Relaxed structures from a DFT study of chd adsorbed on Rh(111) precovered with 1.9 acac per nm²

They can include metastable forms and reference structures, such as a clean host or a free molecule. Learned potentials proposed many of the starting structures, and made any amorphous part.

A slab (C21H29O6Rh100), relaxed in rev-vdW-DF2 with the first 50 atoms held:
156
Lattice="13.4753 0 0 -6.7377 11.67 0 0 0 25" pbc="T T F"
Rh 0 1.556 6
Rh 2.695 1.556 6
Rh 5.39 1.556 6
Rh 8.085 1.556 6
Rh 10.78 1.556 6
Rh -1.347 3.89 6
Rh 1.348 3.89 6
Rh 4.043 3.89 6
Rh 6.738 3.89 6
Rh 9.433 3.89 6
Rh -2.695 6.224 6
Rh 0 6.224 6
Rh 2.695 6.224 6
Rh 5.39 6.224 6
Rh 8.085 6.224 6
Rh -4.043 8.558 6
Rh -1.347 8.558 6
Rh 1.348 8.558 6
Rh 4.043 8.558 6
Rh 6.738 8.558 6
Rh -5.39 10.892 6
Rh -2.695 10.892 6
Rh 0 10.892 6
Rh 2.695 10.892 6
Rh 5.39 10.892 6
Rh 1.348 0.778 8.2
Rh 4.043 0.778 8.2
Rh 6.738 0.778 8.2
Rh 9.433 0.778 8.2
Rh 12.128 0.778 8.2
Rh 0 3.112 8.2
Rh 2.695 3.112 8.2
Rh 5.39 3.112 8.2
Rh 8.085 3.112 8.2
Rh 10.78 3.112 8.2
Rh -1.347 5.446 8.2
Rh 1.348 5.446 8.2
Rh 4.043 5.446 8.2
Rh 6.738 5.446 8.2
Rh 9.433 5.446 8.2
Rh -2.695 7.78 8.2
Rh 0 7.78 8.2
Rh 2.695 7.78 8.2
Rh 5.39 7.78 8.2
Rh 8.085 7.78 8.2
Rh -4.043 10.114 8.2
Rh -1.347 10.114 8.2
Rh 1.348 10.114 8.2
Rh 4.043 10.114 8.2
Rh 6.738 10.114 8.2
Rh 12.123 2.338 10.346
Rh -1.345 6.996 10.347
Rh 0 0.016 10.396
Rh 2.691 0.019 10.407
Rh 8.073 0.003 10.413
Rh 1.357 2.337 10.351
Rh 4.046 2.325 10.374
Rh 6.747 2.333 10.365
Rh 9.418 2.332 10.39
Rh -2.673 4.667 10.442
Rh 0.009 4.682 10.367
Rh 2.725 4.659 10.37
Rh 5.389 4.654 10.393
Rh 8.095 4.659 10.353
Rh -4.023 6.989 10.36
Rh 1.354 7.007 10.353
Rh 4.046 7.005 10.367
Rh 6.743 6.996 10.353
Rh -5.398 9.35 10.373
Rh -2.686 9.335 10.36
Rh 0.007 9.332 10.355
Rh 2.691 9.328 10.392
Rh 5.383 9.344 10.381
Rh -1.329 11.658 10.376
Rh 4.043 11.664 10.362
Rh 5.388 1.534 12.494
Rh 10.774 1.534 12.511
Rh -0.059 1.555 12.523
Rh 1.358 3.93 12.547
Rh 0.019 6.214 12.505
Rh 2.693 6.224 12.51
Rh 5.405 6.2 12.496
Rh 8.079 6.235 12.487
Rh -4.071 8.564 12.488
Rh -2.701 10.894 12.505
Rh 2.729 10.885 12.51
Rh -1.334 3.867 12.591
Rh 4.047 3.885 12.617
Rh 6.773 3.883 12.594
Rh 9.42 3.92 12.598
Rh -2.697 6.238 12.609
Rh -1.417 8.544 12.582
Rh 4.029 8.546 12.6
Rh 6.722 8.513 12.578
Rh 1.353 8.585 12.631
Rh -5.388 10.9 12.573
Rh -0.013 10.868 12.612
Rh 8.099 1.526 12.721
Rh 2.694 1.571 12.687
Rh 5.415 10.855 12.681
O -0.364 2.807 14.267
C -0.376 7.962 14.403
H 10.71 1.727 14.549
C 0.926 3.294 14.486
O -5.86 10.962 14.548
C 1.882 2.161 14.614
O 3.985 3.382 14.638
C 7.506 3.653 14.608
C 8.879 4.205 14.639
O -2.46 6.787 14.591
H 0.055 6.946 14.557
O 0.17 10.324 14.584
C 6.401 10.378 14.623
C 7.411 2.206 14.723
C -1.829 7.96 14.652
O 4.254 8.242 14.674
C 6.558 8.88 14.661
C 0.582 9.053 14.678
C 8.562 1.375 14.84
C 3.293 2.27 14.833
H 8.907 5.289 14.836
H 1.42 1.241 14.995
H 6.432 1.787 14.959
C 5.472 7.996 14.988
H 8.372 0.333 15.112
H 6.682 4.229 15.055
H 7.522 8.591 15.105
H 4.839 0.771 15.168
H -3.508 9.194 15.211
C 9.882 1.954 15.285
H 0.156 5.086 15.402
H 12.275 0.448 15.547
C 9.845 3.459 15.548
H 10.855 3.891 15.48
C 0.978 4.371 15.549
H 1.944 4.895 15.531
H 5.081 5.945 15.528
C -2.475 8.992 15.541
H -1.907 9.929 15.55
H 4.46 10.677 15.579
C 3.953 1.194 15.667
H 2.008 7.798 15.736
H 2.417 9.531 15.707
C 5.497 11.028 15.658
C 5.716 6.785 15.849
C 1.59 8.812 15.775
H 3.255 0.37 15.869
H 6.774 6.49 15.85
H 10.215 1.413 16.189
H 0.848 3.902 16.544
H 4.279 1.64 16.623
H 9.497 3.62 16.591
H -2.521 8.58 16.566
H 1.077 8.953 16.745
H 5.881 10.765 16.663
H 5.43 7.043 16.885

A slab (C21H29O6Rh100), relaxed in rev-vdW-DF2 with the first 50 atoms held:
156
Lattice="13.4753 0 0 -6.7377 11.67 0 0 0 25" pbc="T T F"
Rh 0 1.556 6
Rh 2.695 1.556 6
Rh 5.39 1.556 6
Rh 8.085 1.556 6
Rh 10.78 1.556 6
Rh -1.347 3.89 6
Rh 1.348 3.89 6
Rh 4.043 3.89 6
Rh 6.738 3.89 6
Rh 9.433 3.89 6
Rh -2.695 6.224 6
Rh 0 6.224 6
Rh 2.695 6.224 6
Rh 5.39 6.224 6
Rh 8.085 6.224 6
Rh -4.043 8.558 6
Rh -1.347 8.558 6
Rh 1.348 8.558 6
Rh 4.043 8.558 6
Rh 6.738 8.558 6
Rh -5.39 10.892 6
Rh -2.695 10.892 6
Rh 0 10.892 6
Rh 2.695 10.892 6
Rh 5.39 10.892 6
Rh 1.348 0.778 8.2
Rh 4.043 0.778 8.2
Rh 6.738 0.778 8.2
Rh 9.433 0.778 8.2
Rh 12.128 0.778 8.2
Rh 0 3.112 8.2
Rh 2.695 3.112 8.2
Rh 5.39 3.112 8.2
Rh 8.085 3.112 8.2
Rh 10.78 3.112 8.2
Rh -1.347 5.446 8.2
Rh 1.348 5.446 8.2
Rh 4.043 5.446 8.2
Rh 6.738 5.446 8.2
Rh 9.433 5.446 8.2
Rh -2.695 7.78 8.2
Rh 0 7.78 8.2
Rh 2.695 7.78 8.2
Rh 5.39 7.78 8.2
Rh 8.085 7.78 8.2
Rh -4.043 10.114 8.2
Rh -1.347 10.114 8.2
Rh 1.348 10.114 8.2
Rh 4.043 10.114 8.2
Rh 6.738 10.114 8.2
Rh -1.352 2.341 10.342
Rh 1.361 2.34 10.349
Rh -1.344 6.995 10.348
Rh 4.037 11.667 10.35
Rh 0.012 0.019 10.395
Rh 2.69 0.017 10.409
Rh 8.066 0.003 10.406
Rh 4.047 2.326 10.375
Rh 6.745 2.336 10.367
Rh 9.414 2.338 10.384
Rh -2.673 4.668 10.442
Rh 0.01 4.682 10.368
Rh 2.727 4.657 10.372
Rh 5.391 4.656 10.397
Rh 8.093 4.661 10.354
Rh -4.022 6.988 10.359
Rh 1.355 7.005 10.353
Rh 4.046 7.002 10.366
Rh 6.742 7.003 10.363
Rh -5.396 9.346 10.372
Rh -2.683 9.334 10.359
Rh 0.008 9.331 10.354
Rh 2.692 9.322 10.393
Rh 5.387 9.332 10.371
Rh -1.33 11.657 10.376
Rh -0.054 1.548 12.522
Rh 5.386 1.533 12.495
Rh 10.765 1.544 12.502
Rh 0.022 6.211 12.507
Rh 2.697 6.228 12.513
Rh 5.404 6.205 12.504
Rh 8.081 6.235 12.488
Rh -4.066 8.56 12.484
Rh -2.7 10.892 12.505
Rh 2.715 10.885 12.503
Rh 5.366 10.895 12.517
Rh -1.331 3.864 12.587
Rh 1.361 3.926 12.554
Rh 4.047 3.883 12.619
Rh 6.777 3.883 12.604
Rh 9.422 3.921 12.598
Rh -2.694 6.236 12.611
Rh -1.415 8.541 12.583
Rh 4.046 8.55 12.612
Rh 6.728 8.535 12.607
Rh 1.36 8.581 12.627
Rh -5.391 10.887 12.594
Rh -0.014 10.863 12.61
Rh 8.096 1.521 12.717
Rh 2.689 1.565 12.692
O -0.358 2.775 14.266
C -0.361 7.948 14.398
H 10.742 1.678 14.519
C 0.93 3.268 14.488
C 1.889 2.136 14.621
O 3.983 3.373 14.639
C 7.547 3.62 14.612
O -2.45 6.782 14.595
H 0.069 6.93 14.55
O 0.182 10.309 14.581
C 7.443 2.174 14.727
C 8.921 4.165 14.651
C -1.812 7.951 14.657
O 4.372 8.302 14.722
C 0.6 9.039 14.667
O -5.513 10.701 14.72
C 8.589 1.334 14.829
C 3.301 2.254 14.832
C 6.748 8.674 14.763
H 8.957 5.246 14.861
C 6.812 10.132 14.861
H 1.44 1.218 15.021
H 6.463 1.76 14.969
C 5.548 7.9 15.02
H 8.392 0.291 15.097
H 6.721 4.198 15.054
H 7.689 8.195 15.066
H 4.862 0.769 15.152
H -3.473 9.205 15.232
H 12.562 0.328 15.291
C 9.919 1.899 15.264
H 4.718 10.567 15.321
H 0.153 5.056 15.405
H 4.978 5.85 15.414
C 9.889 3.401 15.546
H 10.9 3.829 15.477
H 1.939 4.865 15.545
C 5.728 10.933 15.541
C 0.973 4.34 15.556
C -2.444 8.982 15.557
H -1.862 9.911 15.575
C 3.974 1.181 15.659
H 2.048 7.786 15.696
C 1.623 8.797 15.75
H 2.445 9.52 15.677
C 5.656 6.622 15.811
H 3.286 0.349 15.859
H 6.687 6.247 15.851
H 10.263 1.344 16.157
H 0.838 3.869 16.548
H 4.302 1.626 16.614
H 9.547 3.55 16.592
H -2.494 8.559 16.577
H 5.899 10.821 16.631
H 1.124 8.925 16.729
H 5.332 6.847 16.843
